Relaxed structures from a DFT study of the reaction H2* → 2 H* on Al-terminated θ-CuAl2(001) precovered with 8.2 CH3 per nm²

They can include metastable forms and reference structures, such as a clean host or a free molecule. Learned potentials proposed many of the starting structures, and made any amorphous part.

A slab (Al64C12Cu24H36), relaxed in rev-vdW-DF2 with the first 48 atoms held:
136
Lattice="12.0884 0 0 0 12.0884 0 0 0 25" pbc="T T F"
Al 3.979 0.957 6
Al 10.023 0.957 6
Al 0.957 2.065 6
Al 7.001 2.065 6
Al 5.088 3.979 6
Al 11.132 3.979 6
Al 2.065 5.088 6
Al 8.11 5.088 6
Al 3.979 7.001 6
Al 10.023 7.001 6
Al 0.957 8.11 6
Al 7.001 8.11 6
Al 5.088 10.023 6
Al 11.132 10.023 6
Al 2.065 11.132 6
Al 8.11 11.132 6
Cu 0 0 7.218
Cu 6.044 0 7.218
Cu 3.022 3.022 7.218
Cu 9.066 3.022 7.218
Cu 0 6.044 7.218
Cu 6.044 6.044 7.218
Cu 3.022 9.066 7.218
Cu 9.066 9.066 7.218
Al 2.065 0.957 8.435
Al 8.11 0.957 8.435
Al 5.088 2.065 8.435
Al 11.132 2.065 8.435
Al 0.957 3.979 8.435
Al 7.001 3.979 8.435
Al 3.979 5.088 8.435
Al 10.023 5.088 8.435
Al 2.065 7.001 8.435
Al 8.11 7.001 8.435
Al 5.088 8.11 8.435
Al 11.132 8.11 8.435
Al 0.957 10.023 8.435
Al 7.001 10.023 8.435
Al 3.979 11.132 8.435
Al 10.023 11.132 8.435
Cu 0 0 9.653
Cu 6.044 0 9.653
Cu 3.022 3.022 9.653
Cu 9.066 3.022 9.653
Cu 0 6.044 9.653
Cu 6.044 6.044 9.653
Cu 3.022 9.066 9.653
Cu 9.066 9.066 9.653
Al 9.948 0.883 10.826
Al 7.004 2.029 10.813
Al 0.967 2.096 10.767
Al 5.073 3.951 10.767
Al 11.126 4.022 10.811
Al 8.183 5.164 10.823
Al 3.904 6.927 10.822
Al 0.96 8.072 10.813
Al 7.011 8.14 10.767
Al 11.117 9.995 10.767
Al 5.08 10.066 10.812
Al 2.139 11.207 10.825
Al 4.009 0.984 11.019
Al 2.031 5.063 11.018
Al 10.053 7.029 11.019
Al 8.075 11.108 11.018
Cu 0 0.007 12.023
Cu 6.043 6.051 12.024
Cu 9.063 3.026 12.076
Cu 3.015 9.066 12.077
Cu 6.043 0.007 12.248
Cu 3.016 3.023 12.186
Cu -0.001 6.053 12.247
Cu 9.056 9.067 12.186
Al 11.28 2.183 12.872
Al 6.844 3.879 12.873
Al 5.232 8.226 12.871
Al 0.796 9.924 12.873
Al 1.772 1.174 13.338
Al 4.247 4.891 13.315
Al 7.809 7.225 13.343
Al 10.28 10.947 13.305
Al 7.771 1.374 13.479
Al 10.345 4.698 13.462
Al 1.72 7.422 13.485
Al 4.298 10.74 13.462
Al 4.928 1.981 13.554
Al 1.104 4.08 13.557
Al 10.967 8.029 13.553
Al 7.145 10.125 13.559
C 4.399 5.388 15.239
C 10.432 11.447 15.228
H 10.839 0.377 15.31
C 1.608 0.686 15.263
H 4.785 6.415 15.322
C 7.64 6.742 15.269
H 1.202 11.756 15.346
C 8.047 1.635 15.437
C 10.075 4.476 15.425
H 7.255 5.715 15.355
C 1.979 7.656 15.448
C 4.012 10.496 15.421
C 4.744 1.97 15.545
C 1.284 4.091 15.548
C 10.768 8.034 15.543
H 4.257 9.447 15.646
C 7.313 10.154 15.552
H 0.866 1.368 15.706
H 9.086 1.478 15.745
H 7.792 2.683 15.654
H 10.302 3.425 15.657
H 5.155 4.72 15.678
H 9.046 4.67 15.744
H 6.879 7.41 15.7
H 1.745 8.707 15.675
H 2.972 10.663 15.723
H 11.172 10.764 15.674
H 3.483 5.302 15.83
H 3.009 7.471 15.773
H 9.831 8.518 15.848
H 9.513 11.382 15.816
H 2.526 0.752 15.854
H 3.802 2.433 15.867
H 2.214 3.609 15.873
H 8.55 6.833 15.868
H 8.251 9.696 15.891
H 4.806 0.97 15.992
H 5.566 2.569 15.962
H 0.448 3.512 15.964
H 1.243 5.093 15.994
H 10.752 5.103 16.019
H 1.305 7.028 16.043
H 10.803 7.037 16
H 11.596 8.62 15.964
H 6.486 9.561 15.967
H 4.662 11.132 16.034
H 7.246 11.159 15.986
H 7.399 0.999 16.054
